Relaxed point defects in Sn3GeO8 (Immm)

Each is one defect in a periodic cell, named by the atoms that it adds and removes. Nearby atoms may have rearranged, and its site needn't be the most stable one. Unless it was free, the lattice is the bulk crystal's, which may come from another functional.

V in place of one Sn atom (Ge8O64Sn23V, charge -1, atomic moments summing to 1.8 μB), loosely relaxed in r2SCAN:
96
Lattice="6.2385 6.609 -6.627 6.2385 6.609 6.627 6.2385 -6.609 -6.627" pbc="T T T"
Sn 10.914 -0.001 -9.981
O 9.356 1.305 -9.937
O 12.478 1.345 -9.91
Ge 12.478 3.296 -9.936
O 11.022 3.31 -8.695
O 13.935 3.31 -8.695
O 7.901 -0.002 -7.874
O 10.809 -0.002 -7.88
O 6.24 -4.651 -6.63
Sn 7.785 -3.341 -6.629
O 6.239 -2.011 -6.627
O 9.348 -1.97 -6.628
Sn 6.239 0 -6.628
Ge 9.361 -0.001 -6.628
O 9.347 1.968 -6.629
O 12.478 1.999 -6.63
Sn 7.786 3.341 -6.629
Sn 10.917 3.298 -6.629
Sn 14.038 3.297 -6.629
O 6.239 4.649 -6.628
O 9.367 4.647 -6.628
O 12.478 4.602 -6.627
O 15.589 4.647 -6.627
O 7.902 0 -5.382
O 10.809 0 -5.377
O 7.893 6.61 -5.4
O 10.815 6.61 -5.381
O 14.141 6.61 -5.381
O 17.063 6.609 -5.399
O 4.789 -3.313 -4.553
O 7.689 -3.313 -4.553
O 4.79 3.31 -4.554
O 7.689 3.31 -4.554
O 11.022 3.307 -4.562
O 13.934 3.308 -4.562
Sn 7.803 6.609 -3.354
Sn 3.12 -3.305 -3.315
O 6.24 -1.348 -3.317
O 9.356 -1.307 -3.32
Sn 4.678 -0.001 -3.313
Sn 7.802 0 -3.313
Sn 10.915 -0.001 -3.275
O 3.124 1.306 -3.317
O 6.24 1.347 -3.315
O 9.356 1.305 -3.317
O 12.478 1.345 -3.345
Sn 3.12 3.304 -3.315
Ge 6.239 3.312 -3.309
Sn 9.359 3.304 -3.316
Ge 12.478 3.296 -3.321
O 6.24 5.263 -3.284
O 9.362 5.302 -3.313
O 12.478 5.261 -3.315
O 15.594 5.302 -3.313
Sn 10.916 6.608 -3.317
Sn 14.04 6.609 -3.317
O 9.362 7.915 -3.31
O 12.478 7.955 -3.313
O 4.783 3.3 -2.068
O 7.696 3.3 -2.068
O 11.028 3.298 -2.077
O 13.928 3.298 -2.077
O 11.029 9.921 -2.077
O 13.928 9.921 -2.077
O 7.908 6.608 -1.253
O 1.654 -0.002 -1.231
O 4.577 -0.001 -1.249
O 7.902 -0.002 -1.249
O 10.825 -0.002 -1.23
O 10.815 6.608 -1.247
V 0.001 0 -0.002
Ge 3.088 0 -0.002
Sn 6.24 -0.001 -0.001
Ge 9.391 -0.001 -0.001
O 3.128 1.961 -0.003
O 6.24 2.005 -0.003
O 9.351 1.961 -0.003
Sn 4.68 3.31 -0.002
Sn 7.8 3.31 -0.002
Sn 10.933 3.268 -0.002
O 6.24 4.609 0
O 9.37 4.639 -0.001
Sn 6.239 6.608 -0.001
Ge 9.357 6.609 -0.002
O 9.37 8.578 -0.002
O 12.478 8.62 -0.003
Sn 10.932 9.949 -0.002
O 10.816 6.61 1.245
O 7.909 6.61 1.25
O 4.783 3.298 2.064
O 7.696 3.298 2.065
Sn 3.12 3.304 3.312
Ge 6.239 3.312 3.306
O 6.24 5.263 3.279
O 9.362 5.302 3.307
Sn 7.804 6.608 3.351

V in place of one Sn atom (Ge8O64Sn23V, atomic moments summing to 0.9 μB), loosely relaxed in r2SCAN:
96
Lattice="6.2385 6.609 -6.627 6.2385 6.609 6.627 6.2385 -6.609 -6.627" pbc="T T T"
Sn 10.927 -0.001 -9.964
O 12.478 1.35 -9.907
Ge 12.478 3.302 -9.936
O 11.021 3.314 -8.696
O 13.935 3.315 -8.696
O 7.9 -0.002 -7.874
O 10.805 -0.001 -7.876
O 6.24 -4.714 -6.629
Sn 7.782 -3.34 -6.629
O 6.24 -2.024 -6.628
O 9.344 -1.976 -6.628
Sn 6.239 -0.001 -6.629
Ge 9.359 0 -6.628
O 9.343 1.975 -6.629
O 12.478 2.003 -6.63
Sn 7.781 3.34 -6.629
Sn 10.917 3.303 -6.629
Sn 14.04 3.303 -6.629
O 12.478 4.607 -6.628
O 9.351 4.659 -6.628
O 15.605 4.659 -6.627
O 7.901 0 -5.383
O 10.806 0.001 -5.38
O 7.823 6.61 -5.421
O 10.801 6.61 -5.386
O 14.156 6.609 -5.386
O 17.135 6.609 -5.42
O 4.791 -3.319 -4.56
O 7.687 -3.318 -4.56
O 4.791 3.315 -4.561
O 7.687 3.316 -4.56
O 11.02 3.313 -4.561
O 13.935 3.313 -4.561
Sn 3.12 -3.305 -3.315
O 3.113 -1.303 -3.3
O 6.239 -1.344 -3.316
O 9.367 -1.303 -3.3
Sn 4.672 -0.001 -3.311
Sn 7.807 -0.001 -3.31
Sn 10.927 -0.001 -3.291
O 3.113 1.302 -3.298
O 6.24 1.343 -3.314
O 9.366 1.302 -3.298
O 12.478 1.35 -3.348
Sn 3.12 3.304 -3.315
Ge 6.239 3.306 -3.309
Sn 9.359 3.304 -3.315
Ge 12.478 3.302 -3.321
O 6.24 5.258 -3.282
O 9.351 5.306 -3.332
O 12.478 5.265 -3.316
O 15.605 5.306 -3.332
Sn 7.791 6.609 -3.337
Sn 10.91 6.608 -3.32
Sn 14.045 6.608 -3.32
O 9.351 7.911 -3.33
O 15.605 7.911 -3.33
O 12.478 7.952 -3.314
O 4.782 3.295 -2.069
O 7.697 3.295 -2.069
O 11.03 3.292 -2.07
O 13.926 3.293 -2.07
O 11.03 9.926 -2.071
O 13.926 9.927 -2.07
O 1.585 -0.001 -1.209
O 4.562 -0.001 -1.244
O 7.917 -0.002 -1.244
O 10.894 -0.002 -1.209
O 7.911 6.607 -1.249
O 10.816 6.608 -1.247
V 0.002 -0.001 0
Ge 3.086 0 -0.002
Sn 6.24 0 -0.002
Ge 9.394 -0.001 -0.002
O 3.112 1.949 -0.002
O 9.367 1.949 -0.002
O 6.24 2.001 -0.003
Sn 4.679 3.305 -0.002
Sn 7.801 3.305 -0.002
Sn 10.937 3.268 -0.002
O 6.24 4.605 -0.001
O 9.375 4.633 -0.001
Sn 6.239 6.609 -0.001
Ge 9.358 6.608 -0.001
O 9.374 8.583 -0.002
O 12.478 8.632 -0.003
Sn 10.935 9.948 -0.002
O 12.477 11.322 -0.002
O 7.912 6.609 1.247
O 10.817 6.609 1.244
O 4.782 3.293 2.066
O 7.696 3.293 2.066
Sn 3.12 3.304 3.312
Ge 6.239 3.306 3.306
O 6.24 5.257 3.277
Sn 7.791 6.608 3.336

V in place of one Sn atom (Ge8O64Sn23V, charge +1), loosely relaxed in r2SCAN:
96
Lattice="6.2385 6.609 -6.627 6.2385 6.609 6.627 6.2385 -6.609 -6.627" pbc="T T T"
O 12.487 1.341 -9.964
Sn 9.352 -3.308 -9.92
Sn 10.915 -0.006 -9.944
O 9.369 1.305 -9.949
O 11.033 3.302 -8.713
O 13.929 3.303 -8.734
O 7.906 0.028 -7.88
O 10.79 -0.038 -7.866
O 6.403 -4.55 -6.629
V 7.803 -3.307 -6.624
O 6.402 -2.065 -6.628
O 9.195 -2.03 -6.63
Sn 6.257 -0.013 -6.63
Ge 9.339 0.037 -6.63
O 9.367 1.971 -6.63
O 12.487 1.994 -6.631
Sn 7.787 3.301 -6.63
Sn 10.935 3.301 -6.629
Sn 14.043 3.301 -6.629
O 9.367 4.631 -6.63
O 12.487 4.61 -6.631
O 15.6 4.651 -6.631
Ge 9.34 6.563 -6.63
O 7.907 0.028 -5.38
O 10.79 -0.037 -5.395
O 7.907 6.576 -5.381
O 10.79 6.641 -5.395
O 14.146 6.619 -5.39
O 17.071 6.642 -5.391
O 7.7 -3.307 -4.663
O 4.806 -3.308 -4.587
O 7.692 3.301 -4.559
O 4.78 3.301 -4.545
O 11.033 3.301 -4.546
O 13.929 3.302 -4.527
Ge 6.243 -3.307 -3.335
O 3.13 -1.311 -3.322
O 6.249 -1.346 -3.336
O 9.353 -1.306 -3.317
Sn 4.677 0 -3.318
Sn 7.806 0.009 -3.309
Sn 10.916 -0.005 -3.317
O 6.235 1.345 -3.302
O 9.369 1.305 -3.311
O 12.487 1.34 -3.297
Ge 6.238 3.302 -3.316
Sn 9.36 3.302 -3.315
Ge 12.484 3.302 -3.294
O 6.235 5.259 -3.303
O 9.369 5.298 -3.312
O 12.486 5.264 -3.298
O 15.591 5.303 -3.318
Sn 7.806 6.595 -3.309
Sn 10.915 6.609 -3.318
Sn 14.044 6.617 -3.325
O 9.352 7.91 -3.317
O 12.473 7.954 -3.332
O 7.691 3.303 -2.07
O 11.021 9.911 -2.087
O 13.931 9.911 -2.074
O 4.76 3.302 -2.048
O 11.045 3.302 -2.045
O 13.936 3.302 -1.972
O 1.668 -0.034 -1.253
O 4.55 0.032 -1.24
O 7.907 0.01 -1.244
O 10.833 0.032 -1.243
O 7.908 6.593 -1.244
O 10.833 6.571 -1.243
Sn 0.019 0.005 -0.004
Sn 6.236 0.008 -0.003
Ge 9.364 0.014 -0.004
O 2.955 2.027 -0.004
O 6.216 2.005 -0.003
O 9.381 1.969 -0.003
Sn 4.648 3.303 -0.003
Sn 7.791 3.301 -0.003
Sn 10.962 3.303 -0.002
O 6.218 4.599 -0.002
O 9.38 4.635 -0.003
Sn 6.237 6.597 -0.003
Ge 9.365 6.59 -0.004
O 9.362 8.562 -0.004
O 12.471 8.602 -0.003
Sn 10.922 9.911 -0.002
O 12.472 11.218 -0.003
O 7.908 6.593 1.237
O 10.833 6.571 1.235
O 4.76 3.301 2.042
O 7.691 3.302 2.063
Sn 3.116 3.301 3.291
Ge 6.239 3.301 3.31
Sn 9.36 3.301 3.309
O 6.235 5.258 3.295
Sn 7.805 6.595 3.302
O 9.352 7.909 3.309

Fe in place of one Ge atom (FeGe7O64Sn24, atomic moments summing to 3.9 μB), loosely relaxed in r2SCAN:
96
Lattice="6.2385 6.609 -6.627 6.2385 6.609 6.627 6.2385 -6.609 -6.627" pbc="T T T"
Sn 10.912 -0.028 -9.941
O 12.476 1.238 -9.939
O 9.366 1.306 -9.938
O 11.046 3.307 -8.708
O 13.911 3.308 -8.704
O 7.902 -0.002 -7.874
O 10.804 -0.02 -7.866
Sn 7.787 -3.303 -6.633
O 6.237 -1.997 -6.624
O 9.348 -1.963 -6.607
Sn 6.237 0.004 -6.625
Ge 9.356 0.001 -6.628
O 9.365 1.966 -6.648
O 12.476 1.999 -6.631
Sn 7.793 3.306 -6.629
Sn 10.926 3.306 -6.622
Sn 14.027 3.306 -6.622
O 9.365 4.646 -6.645
O 12.476 4.612 -6.628
O 15.588 4.646 -6.643
Sn 6.237 6.607 -6.626
O 7.91 0.023 -5.389
O 10.81 0.005 -5.381
O 7.909 6.591 -5.389
O 10.811 6.61 -5.381
O 14.141 6.61 -5.381
O 17.043 6.593 -5.388
O 4.802 -3.305 -4.55
O 4.769 3.304 -4.564
O 7.706 3.304 -4.565
O 11.025 3.304 -4.559
O 13.926 3.305 -4.558
O 7.666 -3.304 -4.547
Fe 6.237 -3.303 -3.314
O 3.128 -1.303 -3.314
O 9.346 -1.303 -3.317
O 6.237 -1.236 -3.315
Sn 4.674 0.031 -3.314
Sn 7.799 0.031 -3.314
Sn 10.914 -0.007 -3.314
O 9.367 1.307 -3.312
O 12.476 1.343 -3.313
O 6.237 1.396 -3.313
Ge 6.237 3.306 -3.314
Sn 9.359 3.306 -3.313
Ge 12.476 3.306 -3.314
Sn 15.592 3.306 -3.314
O 6.237 5.216 -3.315
O 9.367 5.303 -3.315
O 12.476 5.27 -3.315
O 15.584 5.303 -3.316
Sn 7.801 6.581 -3.314
Sn 10.912 6.618 -3.314
Sn 14.039 6.618 -3.314
O 9.346 7.915 -3.314
O 12.476 7.959 -3.313
O 4.769 3.307 -2.063
O 7.705 3.307 -2.064
O 11.025 3.307 -2.069
O 13.927 3.307 -2.069
O 11.021 9.916 -2.068
O 13.931 9.916 -2.07
O 1.664 0.002 -1.247
O 4.564 0.02 -1.239
O 7.909 0.019 -1.239
O 10.81 0.002 -1.247
O 7.909 6.59 -1.239
O 10.81 6.608 -1.247
Ge 3.118 0.001 0
Sn 6.237 0.005 -0.002
Ge 9.356 0.001 0
O 3.109 1.966 0.017
O 6.237 2.004 0.002
O 9.364 1.965 0.015
O 12.475 2 0
Sn 4.68 3.306 0.001
Sn 7.794 3.306 0
Sn 10.924 3.306 -0.006
O 6.237 4.608 0.005
O 9.364 4.646 0.017
Sn 6.237 6.607 -0.002
Ge 9.356 6.61 -0.001
O 9.349 8.575 -0.018
O 12.476 8.612 -0.007
Sn 10.92 9.915 -0.001
O 12.476 11.217 -0.003
O 7.903 6.613 1.247
O 10.804 6.631 1.238
O 4.781 3.304 2.068
O 7.691 3.305 2.068
Sn 3.122 3.306 3.314
Ge 6.237 3.305 3.313
Sn 9.353 3.306 3.311
O 6.237 5.26 3.312
Sn 7.798 6.603 3.313
O 9.345 7.917 3.314

Fe in place of one Ge atom (FeGe7O64Sn24, charge +2, atomic moments summing to 3.7 μB), loosely relaxed in r2SCAN:
96
Lattice="6.2385 6.609 -6.627 6.2385 6.609 6.627 6.2385 -6.609 -6.627" pbc="T T T"
Sn 10.903 -0.004 -9.941
O 9.365 1.316 -9.94
O 12.475 1.363 -9.94
O 11.071 3.307 -8.72
O 13.879 3.308 -8.72
O 7.906 -0.001 -7.872
O 10.809 -0.004 -7.873
Sn 7.786 -3.303 -6.651
O 6.237 -4.608 -6.621
O 6.237 -1.998 -6.619
O 9.349 -1.964 -6.607
Ge 9.356 0.001 -6.627
O 9.364 1.966 -6.648
O 12.476 2.001 -6.636
Sn 7.793 3.306 -6.627
Sn 10.926 3.306 -6.604
Sn 14.026 3.306 -6.604
O 9.364 4.646 -6.646
O 12.476 4.611 -6.633
O 15.587 4.646 -6.646
O 7.903 0.007 -5.382
O 10.806 0.003 -5.383
O 7.903 6.608 -5.382
O 10.806 6.611 -5.383
O 14.146 6.61 -5.383
O 17.048 6.607 -5.382
O 4.787 3.305 -4.556
O 7.687 3.304 -4.556
O 11.022 3.304 -4.553
O 13.929 3.305 -4.553
O 4.833 -3.305 -4.534
O 7.641 -3.304 -4.535
Fe 6.237 -3.302 -3.314
O 6.237 -1.361 -3.315
O 3.127 -1.314 -3.315
O 9.348 -1.314 -3.315
Sn 4.664 0.007 -3.314
Sn 7.811 0.007 -3.314
Sn 10.913 0 -3.314
O 6.237 1.328 -3.313
O 9.36 1.305 -3.313
O 12.476 1.346 -3.313
Sn 3.119 3.306 -3.314
Ge 6.237 3.306 -3.314
Sn 9.355 3.306 -3.314
Ge 12.476 3.305 -3.314
O 6.237 5.283 -3.315
O 9.36 5.307 -3.316
O 12.475 5.264 -3.315
O 15.591 5.307 -3.315
Sn 7.81 6.605 -3.314
Sn 10.913 6.611 -3.314
Sn 14.037 6.611 -3.314
O 9.348 7.926 -3.312
O 12.475 7.957 -3.313
O 4.787 3.307 -2.072
O 7.687 3.307 -2.071
O 11.022 3.307 -2.075
O 13.929 3.307 -2.075
O 11.025 9.916 -2.068
O 13.927 9.916 -2.067
O 1.668 0.001 -1.245
O 4.571 0.004 -1.246
O 7.903 0.004 -1.246
O 10.806 0.001 -1.245
O 7.903 6.606 -1.246
O 10.806 6.609 -1.245
Ge 3.118 0.001 -0.001
Sn 6.237 0.004 0.003
Ge 9.356 0.001 -0.001
O 3.11 1.966 0.018
O 6.237 2.003 -0.001
O 9.364 1.966 0.019
Sn 4.682 3.306 -0.001
Sn 7.793 3.306 -0.001
Sn 10.925 3.306 -0.024
O 6.237 4.609 0.002
O 9.364 4.646 0.02
Sn 6.237 6.608 0.003
Ge 9.356 6.61 -0.001
Sn 12.476 6.613 -0.004
O 9.348 8.575 -0.021
O 12.475 8.612 -0.003
Sn 10.92 9.915 0
O 12.475 11.218 0
O 7.907 6.612 1.244
O 10.81 6.615 1.245
O 4.786 3.305 2.067
O 7.688 3.305 2.067
Sn 3.135 3.306 3.313
Ge 6.238 3.306 3.313
Sn 9.339 3.306 3.313
O 6.237 5.264 3.312
Sn 7.8 6.609 3.313
O 9.352 7.914 3.314
Sn 6.237 6.608 6.623

Fe in place of one Ge atom (FeGe7O64Sn24, charge -4, atomic moments summing to 3.9 μB), loosely relaxed in r2SCAN:
96
Lattice="6.2385 6.609 -6.627 6.2385 6.609 6.627 6.2385 -6.609 -6.627" pbc="T T T"
Sn 9.358 -3.303 -9.941
O 9.361 -1.307 -9.943
Sn 10.918 0.005 -9.941
O 12.476 1.257 -9.938
O 10.875 3.309 -8.624
O 14.075 3.307 -8.626
O 7.891 0.004 -7.878
O 10.81 0.01 -7.874
O 9.376 -1.936 -6.679
Sn 6.237 -6.597 -6.617
Sn 7.808 -3.304 -6.612
Sn 6.237 -0.009 -6.617
Ge 9.356 0.001 -6.627
Sn 12.475 0.012 -6.638
O 9.337 1.938 -6.576
O 6.237 1.996 -6.62
O 12.475 2.004 -6.603
Sn 7.797 3.306 -6.628
Sn 10.904 3.306 -6.642
Sn 14.047 3.306 -6.644
O 6.237 4.615 -6.616
O 12.475 4.607 -6.598
O 9.337 4.673 -6.573
O 15.614 4.674 -6.573
O 7.903 -0.008 -5.381
O 10.822 -0.002 -5.377
O 7.903 6.623 -5.381
O 10.822 6.617 -5.377
O 14.129 6.617 -5.377
O 17.05 6.623 -5.38
O 4.637 -3.304 -4.629
O 7.838 -3.306 -4.631
O 4.778 3.304 -4.565
O 7.696 3.304 -4.565
O 11.011 3.304 -4.566
O 13.939 3.304 -4.566
Sn 3.124 -3.303 -3.314
Fe 6.237 -3.303 -3.314
Sn 9.35 -3.303 -3.314
O 6.237 -1.254 -3.317
O 9.373 -1.287 -3.316
Sn 4.678 -0.003 -3.314
Sn 7.795 -0.003 -3.314
Sn 10.914 0.004 -3.314
O 3.121 1.31 -3.312
O 9.352 1.309 -3.311
O 6.237 1.388 -3.312
O 12.475 1.356 -3.312
Ge 6.237 3.306 -3.314
Sn 9.355 3.306 -3.313
Ge 12.476 3.306 -3.314
O 6.237 5.223 -3.316
O 9.352 5.302 -3.316
O 12.476 5.255 -3.316
Sn 7.796 6.614 -3.314
Sn 10.915 6.608 -3.314
Sn 14.037 6.608 -3.314
O 9.374 7.899 -3.311
O 15.578 7.899 -3.312
O 12.476 7.961 -3.312
O 4.778 3.308 -2.063
O 7.697 3.308 -2.063
O 11.012 3.308 -2.062
O 13.94 3.308 -2.062
O 11.03 9.916 -2.061
O 13.923 9.917 -2.061
O 1.652 -0.005 -1.251
O 10.822 -0.005 -1.25
O 10.822 6.613 -1.251
O 4.571 -0.011 -1.247
O 7.901 -0.011 -1.248
O 7.901 6.618 -1.247
O 3.137 1.938 -0.055
O 9.338 1.937 -0.054
O 9.337 4.674 -0.052
Ge 3.118 0.001 0
Sn 6.237 -0.009 -0.011
Ge 9.357 0.001 0
O 6.238 1.996 -0.012
O 12.476 2.004 -0.029
Sn 4.678 3.306 0
Sn 7.798 3.306 0
Sn 10.904 3.306 0.016
O 6.237 4.616 -0.008
O 12.476 4.607 -0.025
Ge 9.356 6.61 0
Sn 10.915 9.915 -0.002
O 9.376 8.547 0.051
O 7.891 6.608 1.25
O 10.811 6.602 1.247
O 4.79 3.304 2.06
O 7.683 3.304 2.06
Ge 6.237 3.306 3.313
O 6.236 5.26 3.311
O 9.338 5.322 3.31
Sn 7.798 6.613 3.313

Fe in place of one Ge atom (FeGe7O64Sn24, charge -1, atomic moments summing to 4.9 μB), relaxed in r2SCAN:
96
Lattice="6.2385 6.609 -6.627 6.2385 6.609 6.627 6.2385 -6.609 -6.627" pbc="T T T"
Sn 10.912 -0.008 -9.941
O 12.476 1.263 -9.94
O 10.933 3.307 -8.653
O 14.017 3.307 -8.653
O 7.898 0.004 -7.873
O 10.806 0.005 -7.869
O 9.368 -1.953 -6.659
Sn 6.237 -6.601 -6.622
Sn 7.802 -3.303 -6.62
Sn 6.237 -0.005 -6.622
Ge 9.356 0.001 -6.627
Sn 12.476 0.008 -6.633
O 6.237 1.998 -6.622
O 9.345 1.954 -6.596
O 12.475 2.005 -6.615
Sn 7.793 3.306 -6.626
Sn 10.91 3.306 -6.635
Sn 14.04 3.306 -6.635
O 6.237 4.613 -6.619
O 12.475 4.607 -6.613
O 9.345 4.657 -6.594
O 15.606 4.657 -6.594
O 7.907 -0.003 -5.386
O 10.814 -0.001 -5.382
O 7.907 6.617 -5.386
O 10.814 6.616 -5.381
O 14.137 6.615 -5.382
O 17.045 6.617 -5.386
O 4.695 -3.304 -4.602
O 7.779 -3.304 -4.602
O 4.778 3.304 -4.561
O 7.696 3.305 -4.56
O 11.023 3.304 -4.559
O 13.928 3.305 -4.558
Fe 6.237 -3.303 -3.314
Sn 9.358 -3.303 -3.314
O 6.236 -1.26 -3.315
O 9.364 -1.292 -3.315
Sn 4.673 0.011 -3.314
Sn 7.8 0.01 -3.314
Sn 10.912 0 -3.314
O 9.359 1.309 -3.313
O 12.476 1.345 -3.313
O 6.237 1.379 -3.313
Ge 6.237 3.306 -3.314
Sn 9.358 3.305 -3.314
Ge 12.476 3.306 -3.314
Sn 15.594 3.306 -3.314
O 6.237 5.232 -3.315
O 9.359 5.302 -3.315
O 12.476 5.267 -3.315
O 15.592 5.303 -3.315
Sn 7.801 6.601 -3.314
Sn 10.912 6.611 -3.314
Sn 14.039 6.611 -3.314
O 9.364 7.905 -3.313
O 15.587 7.904 -3.313
O 12.476 7.953 -3.313
O 4.778 3.307 -2.068
O 7.697 3.307 -2.068
O 11.023 3.307 -2.069
O 13.929 3.307 -2.069
O 11.031 9.916 -2.067
O 13.92 9.916 -2.067
O 1.66 -0.004 -1.246
O 4.567 -0.005 -1.242
O 7.906 -0.006 -1.242
O 10.814 -0.003 -1.246
O 7.907 6.615 -1.242
O 10.814 6.613 -1.246
Ge 3.118 0.001 0
Sn 6.237 -0.005 -0.006
Ge 9.356 0.001 0
O 3.129 1.955 -0.034
O 6.238 1.998 -0.009
O 9.345 1.954 -0.034
O 12.475 2.005 -0.015
Sn 4.682 3.306 -0.002
Sn 7.793 3.306 -0.001
Sn 10.91 3.306 0.007
O 6.238 4.613 -0.006
O 12.475 4.607 -0.013
O 9.345 4.657 -0.032
Ge 9.356 6.61 0
O 9.368 8.564 0.031
Sn 10.92 9.915 0.001
O 7.899 6.607 1.245
O 10.806 6.606 1.241
O 4.792 3.304 2.066
O 7.681 3.305 2.066
Ge 6.237 3.306 3.313
Sn 9.354 3.306 3.313
O 6.237 5.268 3.312
O 9.348 5.316 3.312
Sn 7.8 6.609 3.313
O 9.353 7.918 3.314

Fe in place of one Ge atom (FeGe7O64Sn24, charge +1, atomic moments summing to 2.9 μB), loosely relaxed in r2SCAN:
96
Lattice="6.2385 6.609 -6.627 6.2385 6.609 6.627 6.2385 -6.609 -6.627" pbc="T T T"
Sn 10.904 -0.005 -9.942
O 9.367 1.316 -9.941
O 12.477 1.36 -9.941
O 11.073 3.305 -8.721
O 13.882 3.306 -8.722
O 7.908 -0.002 -7.873
O 10.812 -0.005 -7.873
Sn 7.79 -3.303 -6.651
O 6.239 -4.607 -6.62
O 6.239 -2 -6.62
O 9.351 -1.965 -6.607
Ge 9.358 0.001 -6.628
O 9.366 1.967 -6.65
O 12.478 2.002 -6.636
Sn 7.793 3.305 -6.629
Sn 10.926 3.305 -6.604
Sn 14.029 3.305 -6.604
O 6.239 4.609 -6.628
O 9.366 4.643 -6.648
O 12.478 4.609 -6.635
O 15.59 4.643 -6.648
O 7.905 0.007 -5.383
O 10.809 0.004 -5.383
O 7.905 6.605 -5.383
O 10.809 6.609 -5.383
O 14.147 6.609 -5.383
O 17.051 6.606 -5.383
O 4.788 3.305 -4.557
O 7.69 3.305 -4.557
O 11.023 3.305 -4.554
O 13.931 3.305 -4.554
O 4.835 -3.305 -4.534
O 7.644 -3.304 -4.534
Fe 6.239 -3.304 -3.314
O 6.239 -1.359 -3.315
O 3.129 -1.314 -3.315
O 9.35 -1.314 -3.315
Sn 4.666 0.007 -3.315
Sn 7.812 0.007 -3.315
Sn 10.916 0 -3.315
O 6.239 1.327 -3.314
O 9.363 1.304 -3.314
O 12.478 1.345 -3.314
Sn 3.122 3.305 -3.315
Ge 6.239 3.305 -3.315
Sn 9.356 3.305 -3.314
Ge 12.478 3.305 -3.314
O 6.239 5.284 -3.315
O 9.363 5.306 -3.315
O 12.477 5.265 -3.315
O 15.592 5.306 -3.316
Sn 7.812 6.604 -3.315
Sn 10.916 6.611 -3.315
Sn 14.039 6.611 -3.315
O 9.349 7.925 -3.314
O 12.478 7.955 -3.314
O 4.789 3.306 -2.072
O 7.69 3.306 -2.072
O 11.024 3.306 -2.075
O 13.932 3.306 -2.075
O 11.026 9.915 -2.068
O 13.929 9.915 -2.068
O 1.669 0.002 -1.246
O 4.573 0.006 -1.246
O 7.904 0.005 -1.246
O 10.808 0.002 -1.246
O 7.904 6.605 -1.246
O 10.808 6.608 -1.246
Ge 3.12 0.001 -0.001
Sn 6.239 0.004 0.002
Ge 9.358 0.001 -0.001
O 3.112 1.967 0.019
O 6.239 2.002 -0.001
O 9.366 1.967 0.019
Sn 4.685 3.305 0
Sn 7.793 3.306 0
Sn 10.926 3.306 -0.024
O 6.239 4.609 0.001
O 9.366 4.643 0.019
Sn 6.239 6.607 0.002
Ge 9.358 6.61 -0.001
Sn 12.478 6.614 -0.004
O 9.351 8.576 -0.021
O 12.478 8.611 -0.003
Sn 10.923 9.914 -0.002
O 7.908 6.611 1.243
O 10.812 6.614 1.244
O 4.787 3.304 2.066
O 7.691 3.305 2.066
Sn 3.139 3.305 3.312
Ge 6.239 3.305 3.312
Sn 9.339 3.305 3.313
O 6.239 5.265 3.312
Sn 7.801 6.609 3.312
O 9.354 7.913 3.312
Sn 6.239 6.606 6.622
